Relaxed structures: Al0.6875Ga0.3125As/In0.4375Al0.5625As on In0.4375Al0.5625As(110)

Each layer is strained to the substrate's lattice, and an alloy is one quasirandom cell.

Bulk Al0.6875Ga0.3125As, strained in its (110) plane (11 Al, 16 As and 5 Ga atoms), relaxed in r2SCAN+rVV10:
32
Lattice="8.2731 0 0 0 11.7 0 0 0 7.8723" pbc="T T T"
As 2.067 4.406 0.984
As 6.207 4.404 0.983
Al 4.139 5.827 0.986
Al 8.271 5.835 0.985
As 2.07 10.255 0.99
As 6.204 10.256 0.984
Al 0.002 11.675 0.983
Al 4.135 11.68 0.983
As 0 1.479 2.947
As 4.134 7.33 2.947
As 4.136 1.479 2.952
Al 2.07 2.908 2.953
Al 6.203 2.907 2.953
As 0.001 7.329 2.952
Al 2.065 8.754 2.953
Ga 6.206 8.759 2.953
As 2.065 4.406 4.92
As 6.208 4.404 4.92
Ga 4.138 5.84 4.921
Al 8.271 5.837 4.919
As 2.071 10.254 4.915
As 6.202 10.255 4.92
Ga 0 11.681 4.921
Al 4.135 11.685 4.922
As 0 1.481 6.893
As 4.138 1.48 6.889
Al 2.07 2.908 6.887
Al 6.203 2.907 6.887
As 0 7.328 6.888
As 4.137 7.328 6.894
Ga 2.067 8.763 6.886
Ga 6.207 8.759 6.887

A superlattice of the two layers (40 Al, 64 As, 10 Ga and 14 In atoms), relaxed in r2SCAN:
128
Lattice="8.2731 0 0 0 11.7 0 0 0 32.2594" pbc="T T T"
As 2.067 4.428 0.947
As 6.206 4.395 0.938
Al 4.154 5.83 0.928
Al 8.256 5.83 0.95
As 6.203 10.278 0.938
Al 4.149 0.026 0.962
Al 8.26 0.023 0.956
As 2.069 10.356 1.05
As 4.141 1.516 2.928
As 8.268 1.517 2.92
Al 2.071 2.938 2.921
Al 6.202 2.935 2.929
As 0.004 7.352 2.902
As 4.133 7.35 2.889
Al 2.066 8.784 2.94
Ga 6.205 8.782 2.914
Ga 0 0.007 4.889
Al 4.135 0.01 4.888
As 2.064 4.435 4.886
As 6.208 4.44 4.889
Al -0.001 5.868 4.878
Ga 4.137 5.871 4.882
As 2.072 10.276 4.902
As 6.201 10.277 4.884
As 4.138 1.51 6.85
As 0 7.352 6.85
As 8.272 1.511 6.859
Al 2.071 2.938 6.852
Al 6.203 2.94 6.856
As 4.136 7.352 6.866
Ga 2.066 8.786 6.868
Ga 6.206 8.783 6.854
Al 0.001 0.005 8.818
Al 4.136 0.011 8.813
As 2.067 4.433 8.823
As 6.207 4.429 8.834
Al 4.139 5.855 8.837
Al 8.271 5.861 8.817
As 2.07 10.286 8.837
As 6.203 10.285 8.82
As 0 1.502 10.785
As 4.137 1.507 10.778
Al 2.069 2.933 10.79
Al 6.204 2.933 10.809
As 0.003 7.362 10.775
As 4.134 7.362 10.804
Al 2.065 8.787 10.797
Ga 6.207 8.788 10.791
Al 4.135 0.005 12.738
As 2.065 4.447 12.744
Al 8.272 5.863 12.733
Ga 0.001 0.006 12.766
As 6.208 4.446 12.775
Ga 4.138 5.863 12.778
As 2.078 10.276 12.768
As 6.196 10.279 12.769
As 4.139 1.554 14.641
As 0 1.585 14.673
Al 2.087 2.946 14.696
Al 6.188 2.946 14.736
As 8.272 7.371 14.667
Ga 2.084 8.741 14.713
Ga 6.194 8.733 14.701
As 4.144 7.293 14.794
As 2.165 4.342 16.707
As 2.068 10.14 16.71
As 6.206 10.104 16.719
In 4.154 0.005 16.764
In 8.256 0.007 16.774
As 6.105 4.263 16.824
Al 4.153 5.791 16.794
In 8.252 5.797 16.773
In 2.083 2.923 18.923
Al 6.189 2.919 18.914
As 4.136 7.087 18.901
In 2.09 8.723 18.899
In 6.185 8.721 18.941
As 4.243 1.431 18.969
As 8.167 1.457 18.964
As 0.002 7.172 18.996
As 6.203 4.351 20.94
As 2.073 10.416 20.912
Al 4.164 0.027 20.968
Al 8.24 0.037 20.97
Al 4.167 5.769 20.973
Al 8.24 5.769 20.979
As 2.067 4.465 21.055
As 6.193 10.305 21.058
As 4.136 1.546 22.895
As 0 1.57 22.907
As 8.166 7.283 22.894
In 2.091 8.721 22.925
Al 2.082 2.926 22.959
Al 6.19 2.918 22.956
As 4.25 7.197 22.984
Al 6.188 8.723 22.954
In 4.172 0.024 25.042
In 8.237 0.025 25.038
As 2.165 4.334 24.961
Al 4.17 5.758 25.019
In 8.241 5.77 25.041
As 6.204 10.092 24.968
As 6.107 4.226 25.057
As 2.068 10.203 25.058
As 4.138 7.071 27.119
As 8.164 1.472 27.228
In 2.085 2.928 27.184
Al 6.19 2.922 27.167
In 2.094 8.716 27.186
In 6.183 8.715 27.191
As 4.249 1.44 27.253
As 0.003 7.163 27.26
Al 8.241 0.041 29.226
As 6.204 4.345 29.191
Al 4.167 5.774 29.205
As 2.072 10.423 29.181
Al 4.167 0.036 29.255
As 2.069 4.453 29.328
Al 8.241 5.774 29.258
As 6.2 10.305 29.3
As 0 1.498 31.225
As 4.137 1.505 31.238
Al 2.068 2.917 31.246
Al 6.205 2.909 31.21
As 4.241 7.264 31.174
As 8.166 7.264 31.213
In 2.066 8.767 31.215
Al 6.205 8.772 31.231
